Relaxed structures: Cmce P(010) on P-43m Cu3NbSe4(110)

3 cells of P(010) on 1 of Cu3NbSe4(110), with [10-1] along [001]; the film is strained by +2.4% and −1.2% in the plane and +0.5% along its normal. The learned potential PET-MAD placed the film on the substrate, for up to three pairs of terminations. DFT then relaxed up to 6 Å on each side of the interface, with the rest of the substrate held and the rest of the film rigid, and the same atoms of each slab alone.

The interface (Cu18Nb6P60Se24), relaxed in r2SCAN+rVV10:
108
Lattice="5.6223 0 0 0 7.9511 0 0 0 64" pbc="T T F"
Se 4.296 0.237 7.09
Cu 3.053 2.118 7.584
Cu 0.006 0.035 9.108
Se 1.396 5.998 9.061
Nb 2.812 7.944 9.06
Se 1.383 2.058 9.199
Cu 2.852 1.959 11.12
Se 4.225 3.978 11.076
Cu 2.759 5.951 11.057
Se 4.208 7.911 11.074
Se 1.397 1.975 13.072
Cu 0 3.976 13.072
Nb 2.811 3.976 13.072
Se 1.397 5.976 13.072
Se 4.226 0 15.047
Cu 2.811 1.988 15.06
Se 4.226 3.976 15.072
Cu 2.811 5.963 15.06
Cu 0 0 17.047
Nb 2.811 0 17.047
Se 1.397 2 17.047
Se 1.397 5.951 17.047
Se 4.226 0 19.048
Cu 2.811 1.988 19.035
Se 4.226 3.976 19.023
Cu 2.811 5.963 19.035
Se 1.397 1.975 21.023
Cu 0 3.976 21.023
Nb 2.811 3.976 21.023
Se 1.397 5.976 21.023
Se 4.226 0 22.998
Cu 2.811 1.988 23.011
Se 4.226 3.976 23.023
Cu 2.811 5.963 23.011
Cu 0 0 24.998
Nb 2.811 0 24.998
Se 1.397 2 24.998
Se 1.397 5.951 24.998
Cu 2.828 2.016 26.934
Se 4.217 4.027 26.881
Se 4.233 0.022 26.996
Cu 2.808 6.003 27.031
Cu 0.066 4.019 28.797
Se 1.407 2.002 28.877
Nb 2.852 3.929 28.924
Se 1.49 5.988 29.142
Se 4.357 3.855 30.797
Cu 2.69 5.495 31.219
P 2.211 6.033 33.341
P 1.966 0.272 33.416
P 4.127 0.688 33.447
P 0.385 3.34 33.494
P 0.079 5.526 33.473
P 3.848 2.856 33.59
P 4.785 0.212 35.547
P 1.31 0.687 35.545
P 2.949 5.517 35.46
P 1.037 2.874 35.598
P 5.093 5.984 35.586
P 3.192 3.349 35.683
P 3.137 1.386 38.824
P 5.28 1.859 38.815
P 5.011 4.036 38.824
P 1.532 4.509 38.815
P 1.263 6.687 38.824
P 3.406 7.159 38.815
P 0.328 1.387 40.916
P 2.47 1.862 40.926
P 2.202 4.038 40.916
P 4.344 4.513 40.926
P 4.076 6.688 40.916
P 0.596 7.163 40.926
P 2.2 0.061 44.179
P 4.343 0.534 44.169
P 4.074 2.711 44.179
P 0.595 3.184 44.169
P 0.326 5.362 44.179
P 2.469 5.834 44.169
P 5.013 0.062 46.27
P 1.533 0.537 46.281
P 1.265 2.712 46.27
P 3.407 3.188 46.281
P 3.139 5.363 46.27
P 5.281 5.838 46.281
P 3.137 1.386 49.534
P 5.28 1.859 49.524
P 5.011 4.036 49.534
P 1.532 4.509 49.524
P 1.263 6.687 49.534
P 3.406 7.159 49.524
P 0.328 1.387 51.625
P 2.47 1.862 51.635
P 2.202 4.038 51.625
P 4.344 4.513 51.635
P 4.076 6.688 51.625
P 0.596 7.163 51.635
P 2.181 0.073 54.865
P 4.32 0.55 54.854
P 4.055 2.723 54.865
P 0.571 3.2 54.854
P 0.307 5.373 54.865
P 2.446 5.851 54.854
P 4.994 0.071 56.933
P 1.505 0.551 56.949
P 1.246 2.721 56.933
P 3.379 3.202 56.949
P 3.12 5.371 56.933
P 5.253 5.852 56.949

The strained slab of Cmce P(010) alone (P60), relaxed in r2SCAN+rVV10:
60
Lattice="5.6223 0 0 0 7.9511 0 0 0 38.4" pbc="T T F"
P 2.052 0.172 7.457
P 4.198 0.644 7.451
P 3.925 2.822 7.456
P 0.449 3.293 7.451
P 0.178 5.472 7.457
P 2.324 5.944 7.45
P 4.861 0.172 9.553
P 1.39 0.641 9.561
P 1.112 2.823 9.553
P 3.263 3.291 9.561
P 2.987 5.473 9.553
P 5.138 5.941 9.561
P 3.099 1.421 12.806
P 5.242 1.893 12.796
P 4.973 4.071 12.806
P 1.493 4.544 12.796
P 1.224 6.721 12.806
P 3.368 7.194 12.796
P 0.29 1.422 14.897
P 2.432 1.897 14.908
P 2.164 4.072 14.897
P 4.306 4.547 14.908
P 4.038 6.723 14.897
P 0.557 7.198 14.908
P 2.162 0.095 18.161
P 4.304 0.568 18.151
P 4.036 2.746 18.161
P 0.556 3.218 18.151
P 0.287 5.396 18.161
P 2.43 5.869 18.151
P 4.975 0.097 20.252
P 1.494 0.572 20.262
P 1.227 2.747 20.252
P 3.369 3.222 20.262
P 3.101 5.397 20.252
P 5.243 5.872 20.262
P 3.099 1.421 23.515
P 5.242 1.893 23.506
P 4.973 4.071 23.515
P 1.493 4.544 23.506
P 1.224 6.721 23.515
P 3.368 7.194 23.506
P 0.29 1.422 25.607
P 2.432 1.897 25.617
P 2.164 4.072 25.607
P 4.306 4.547 25.617
P 4.038 6.723 25.607
P 0.557 7.198 25.617
P 2.143 0.107 28.847
P 4.281 0.584 28.836
P 4.017 2.757 28.847
P 0.533 3.235 28.836
P 0.269 5.408 28.847
P 2.407 5.885 28.836
P 4.956 0.105 30.915
P 1.466 0.586 30.931
P 1.208 2.756 30.915
P 3.341 3.236 30.931
P 3.082 5.406 30.915
P 5.215 5.887 30.931
